Relaxed crystal structures

SrPdTeO6 (P312), relaxed in HSE06:
{"group": "P312", "cell": {"a": 5.168, "c": 5.437}, "sites": [["Sr", "1a", 0, 0, 0], ["Pd", "1d", "1/3", "2/3", 0.5], ["Te", "1f", "2/3", "1/3", 0.5], ["O", "6l", 0.3754, 0.0083, 0.6976]]}

ThTe2Cl2 (C2/m), relaxed in HSE06:
{"group": "C2/m", "cell": {"a": 7.142, "b": 13.826, "c": 8.024, "beta": 108.35}, "sites": [["Th", "4g", 0, 0.1504, 0], ["Te", "4i", 0.1034, 0, 0.3235], ["Te", "4i", 0.3569, 0, 0.1299], ["Cl", "8j", 0.2319, 0.2181, 0.7931]]}

NbTe4Br (C2/c), relaxed in HSE06:
{"group": "C2/c", "cell": {"a": 9.01, "b": 14.159, "c": 6.666, "beta": 111.57}, "sites": [["Nb", "4e", 0, 0.0002, 0.25], ["Te", "8f", 0.0589, 0.1592, 0.5297], ["Te", "8f", 0.2431, 0.0755, 0.1206], ["Br", "4e", 0, 0.428, 0.25]]}

NbTe4Br (P-1), relaxed in HSE06:
{"group": "P-1", "cell": {"a": 8.88, "b": 8.875, "c": 6.654, "alpha": 77.61, "beta": 80.73, "gamma": 121.18}, "sites": [["Nb", "2i", 0.0003, -0.0006, 0.2507], ["Te", "2i", 0.26, -0.0046, 0.9446], ["Te", "2i", 0.1064, 0.3133, 0.8883], ["Te", "2i", 0.3136, 0.2414, 0.3637], ["Te", "2i", 0.1533, 0.8542, 0.5094], ["Br", "2i", 0.3704, 0.6123, 0.2448]]}

TlTeI3 (P1), relaxed in HSE06:
{"group": "P1", "cell": {"a": 7.425, "b": 8.402, "c": 8.573, "alpha": 62.06, "beta": 77.6, "gamma": 82.84}, "sites": [["Tl", "1a", 0, 0, 0], ["Tl", "1a", 0.517, 0.3748, 0.3996], ["Te", "1a", 0.748, 0.7572, 0.6995], ["Te", "1a", 0.8777, 0.4394, 0.6273], ["I", "1a", 0.0924, 0.1724, 0.5218], ["I", "1a", 0.1644, 0.7027, 0.4313], ["I", "1a", 0.3971, 0.6672, 0.8823], ["I", "1a", 0.5725, 0.1762, 0.8411], ["I", "1a", 0.6272, 0.9615, 0.3568], ["I", "1a", 0.9086, 0.588, 0.0398]]}

TlTeI3 (P21/c), relaxed in HSE06:
{"group": "P2_1/c", "cell": {"a": 6.342, "b": 15.561, "c": 9.815, "beta": 105.98}, "sites": [["Tl", "4e", 0.7687, 0.1291, 0.6127], ["Te", "4e", 0.287, 0.0549, 0.1626], ["I", "4e", 0.3941, 0.2147, 0.292], ["I", "4e", 0.6906, 0.9731, 0.3418], ["I", "4e", 0.8643, 0.1265, 0.9928]]}

TlTeI3 (P21/c), relaxed in HSEsol:
{"group": "P2_1/c", "cell": {"a": 6.029, "b": 15.119, "c": 9.124, "beta": 101.5}, "sites": [["Tl", "4e", 0.7694, 0.1409, 0.6024], ["Te", "4e", 0.293, 0.0528, 0.1598], ["I", "4e", 0.3947, 0.2198, 0.2858], ["I", "4e", 0.6963, 0.9715, 0.3363], ["I", "4e", 0.8657, 0.1301, 0.9921]]}
